Relaxed structures: I41/amd Zr9S2(101) on P63/mmc Mg(0001)

2 cells of Zr9S2(101) on 24 of Mg(0001), with [010] along [11-20]; the film is strained by +1.1% and −3.7% in the plane and +1.2% along its normal. The learned potential PET-MAD placed the film on the substrate, for up to three pairs of terminations. DFT then relaxed up to 6 Å on each side of the interface, with the rest of the substrate held and the rest of the film rigid, and the same atoms of each slab alone.

The strained slab of I41/amd Zr9S2(101) alone (32 S and 144 Zr atoms), relaxed in r2SCAN+rVV10:
176
Lattice="-9.4253 0 0 0 -21.7667 0 0 0 30.24" pbc="T T F"
Zr -7.069 -14.675 6.781
S -9.129 -13.212 6.772
S -5.009 -13.211 6.772
Zr -2.356 -3.791 6.781
S -4.417 -2.328 6.772
S -0.296 -2.328 6.772
Zr -7.069 -11.618 6.946
Zr -2.356 -0.735 6.946
Zr -3.909 -19.723 7.239
Zr -0.804 -19.722 7.239
Zr -8.622 -8.839 7.239
Zr -5.517 -8.838 7.239
Zr -4.118 -15.521 7.665
Zr -0.595 -15.521 7.665
Zr -8.831 -4.638 7.665
Zr -5.307 -4.638 7.665
Zr -4.076 -11.211 8.28
Zr -0.637 -11.211 8.281
Zr -8.789 -0.328 8.28
Zr -5.349 -0.328 8.281
Zr -7.069 -19.541 8.371
Zr -2.356 -8.658 8.371
S -9.24 -17.758 8.634
S -4.897 -17.757 8.633
S -4.528 -6.874 8.634
S -0.185 -6.874 8.633
Zr -7.069 -16.349 9.124
Zr -2.356 -5.466 9.124
Zr -2.356 -17.845 9.294
Zr -7.069 -6.961 9.294
Zr -8.512 -13.539 9.445
Zr -5.625 -13.54 9.445
Zr -3.799 -2.656 9.445
Zr -0.912 -2.656 9.445
Zr -2.356 -21.14 9.483
Zr -7.069 -10.257 9.483
Zr -2.356 -14.313 9.748
Zr -7.069 -3.43 9.748
Zr -9.35 -19.536 10.472
Zr -4.788 -19.535 10.472
Zr -4.638 -8.652 10.472
Zr -0.075 -8.652 10.472
S -9.222 -11.231 10.801
S -4.915 -11.233 10.802
S -4.51 -0.348 10.801
S -0.202 -0.349 10.802
Zr -4.456 -16.279 10.88
Zr -0.257 -16.278 10.878
Zr -9.168 -5.396 10.88
Zr -4.97 -5.394 10.878
Zr -7.069 -21.62 11.083
Zr -2.357 -10.736 11.083
Zr -7.069 -18.562 12.022
Zr -7.069 -14.809 12.03
Zr -2.356 -7.678 12.022
Zr -2.356 -3.926 12.03
Zr -4.072 -13.316 12.112
Zr -0.643 -13.313 12.109
Zr -8.784 -2.433 12.112
Zr -5.356 -2.429 12.109
Zr -2.356 -18.935 12.199
Zr -7.068 -11.804 12.183
Zr -7.069 -8.051 12.199
Zr -2.356 -0.92 12.183
Zr -2.357 -15.922 13.07
Zr -7.069 -5.039 13.07
Zr -9.229 -21.189 13.353
Zr -4.911 -21.189 13.351
S -9.222 -15.378 13.416
S -4.918 -15.381 13.419
Zr -4.516 -10.306 13.353
Zr -0.199 -10.306 13.351
S -4.509 -4.494 13.416
S -0.205 -4.498 13.419
Zr -9.424 -17.945 13.701
Zr -4.714 -17.947 13.706
Zr -4.712 -7.061 13.701
Zr -0.002 -7.064 13.706
Zr -2.358 -12.318 14.381
Zr -7.071 -1.435 14.381
Zr -7.069 -16.27 14.785
Zr -8.469 -13.084 14.772
Zr -5.67 -13.083 14.773
Zr -2.357 -5.387 14.785
Zr -3.757 -2.201 14.772
Zr -0.957 -2.199 14.773
Zr -7.069 -19.645 14.975
Zr -2.357 -8.761 14.975
Zr -2.355 -21.124 15.256
Zr -7.068 -10.241 15.256
S -4.509 -19.684 15.616
S -0.203 -19.682 15.615
S -9.221 -8.801 15.616
S -4.916 -8.799 15.615
Zr -2.356 -18.055 15.697
Zr -7.068 -7.172 15.697
Zr -3.961 -15.312 15.913
Zr -0.755 -15.309 15.906
Zr -8.673 -4.429 15.913
Zr -5.468 -4.426 15.906
Zr -4.074 -11.069 16.526
Zr -0.64 -11.067 16.522
Zr -8.787 -0.186 16.526
Zr -5.353 -0.184 16.522
Zr -8.675 -17.706 17.135
Zr -5.468 -17.71 17.136
Zr -3.962 -6.822 17.135
Zr -0.755 -6.827 17.136
Zr -7.07 -14.965 17.348
Zr -2.357 -4.081 17.348
S -9.222 -13.337 17.429
S -4.918 -13.338 17.431
S -4.509 -2.454 17.429
S -0.206 -2.454 17.431
Zr -7.07 -11.895 17.786
Zr -2.357 -1.012 17.786
Zr -2.357 -13.376 18.073
Zr -7.069 -2.492 18.073
Zr -3.756 -19.935 18.274
Zr -0.955 -19.938 18.274
Zr -2.356 -16.749 18.261
Zr -8.469 -9.052 18.274
Zr -5.668 -9.055 18.274
Zr -7.069 -5.866 18.261
Zr -7.072 -20.811 18.76
Zr -2.359 -9.928 18.76
Zr -4.712 -15.09 19.313
Zr -0.004 -15.083 19.32
Zr -4.716 -4.2 19.32
Zr 0 -4.207 19.313
S -4.506 -17.656 19.599
S -0.208 -17.651 19.601
S -9.219 -6.773 19.599
S -4.921 -6.767 19.601
Zr -4.49 -11.878 19.722
Zr -0.228 -11.874 19.722
Zr -9.203 -0.995 19.722
Zr -4.94 -0.991 19.722
Zr -7.069 -17.131 20.053
Zr -2.357 -6.247 20.053
Zr -2.357 -21.284 20.806
Zr -7.067 -14.064 20.797
Zr -7.07 -10.4 20.806
Zr -2.354 -3.181 20.797
Zr -8.817 -19.705 20.994
Zr -5.327 -19.705 20.995
Zr -2.355 -18.351 20.955
Zr -2.364 -14.358 21.033
Zr -4.104 -8.822 20.994
Zr -0.615 -8.822 20.995
Zr -7.068 -7.467 20.955
Zr -7.076 -3.475 21.033
Zr -2.359 -11.294 21.912
Zr -7.071 -0.41 21.912
Zr -4.71 -16.655 22.111
Zr 0 -16.655 22.118
Zr -9.423 -5.772 22.111
Zr -4.712 -5.772 22.118
S -9.227 -10.999 22.235
S -4.917 -11.002 22.231
S -4.514 -0.116 22.235
S -0.204 -0.119 22.231
Zr -4.644 -13.589 22.547
Zr -0.07 -13.592 22.524
Zr -9.357 -2.706 22.547
Zr -4.783 -2.709 22.524
Zr -7.069 -18.332 23.012
Zr -2.357 -7.448 23.012
Zr -7.071 -11.948 23.333
Zr -2.358 -1.065 23.333
Zr -3.695 -19.693 23.386
Zr -1.011 -19.696 23.385
Zr -8.407 -8.81 23.386
Zr -5.724 -8.813 23.385
Zr -7.068 -15.308 23.492
Zr -2.356 -4.424 23.492
